Relaxed point defects in Lu3Ag2Zn2 (I4/mmm)

Each is one defect in a periodic cell, named by the atoms that it adds and removes. Nearby atoms may have rearranged, and its site needn't be the most stable one. Unless it was free, the lattice is the bulk crystal's, which may come from another functional.

One Zn vacancy (Ag18Lu27Zn17), relaxed in r2SCAN:
62
Lattice="10.6036 0 0 -5.3018 -5.3018 11.4425 0 -21.2071 22.8849" pbc="T T T"
Lu 3.529 0 0.002
Lu 7.075 0 0.002
Ag 0 -3.532 6.461
Ag 3.521 -3.521 6.464
Ag 7.082 -3.521 6.464
Lu -1.769 -5.302 8.085
Lu 1.769 -5.302 8.085
Lu 5.302 -5.302 8.077
Zn 0 -7.078 9.731
Zn 3.523 -7.081 9.717
Zn 7.081 -7.081 9.717
Lu 1.76 -8.844 11.438
Lu 5.302 -8.83 11.444
Lu 8.844 -8.844 11.438
Lu 5.302 -5.302 11.417
Zn 0 -10.604 13.186
Zn 3.534 -10.604 13.162
Zn 7.069 -10.604 13.162
Zn -3.533 -7.071 13.152
Zn 0 -7.069 13.162
Zn 3.533 -7.071 13.152
Lu 1.769 -12.373 14.804
Lu 5.302 -12.37 14.808
Lu 8.834 -12.373 14.804
Lu -1.769 -8.834 14.804
Lu 1.769 -8.834 14.804
Lu 5.302 -8.837 14.808
Ag 0 -14.134 16.438
Ag 3.538 -14.141 16.433
Ag 7.066 -14.141 16.433
Ag -3.53 -10.604 16.438
Ag 0 -10.604 16.444
Ag 3.53 -10.604 16.438
Ag 1.769 -15.905 17.904
Ag 5.302 -15.905 17.874
Ag 8.834 -15.905 17.904
Ag -1.78 -12.384 17.907
Ag 1.78 -12.384 17.907
Ag 5.302 -12.373 17.904
Lu 0 -17.674 19.527
Lu 3.564 -17.643 19.543
Lu 7.039 -17.643 19.543
Lu -3.564 -14.168 19.543
Lu 3.564 -14.168 19.543
Lu 0 -14.136 19.527
Zn 1.779 -19.428 21.16
Zn 5.302 -19.431 21.174
Zn 8.825 -19.428 21.16
Zn -1.777 -15.905 21.174
Zn 1.777 -15.905 21.174
Lu 0 -17.679 22.887
Lu 3.542 -17.665 22.881
Lu 7.062 -17.665 22.881
Zn -1.769 -19.438 24.594
Zn 1.769 -19.438 24.594
Zn 5.302 -19.44 24.604
Lu 0 -21.207 26.209
Lu 3.536 -21.207 26.25
Lu 7.068 -21.207 26.25
Ag -1.764 -22.971 27.876
Ag 1.764 -22.971 27.876
Ag 5.302 -22.979 27.88
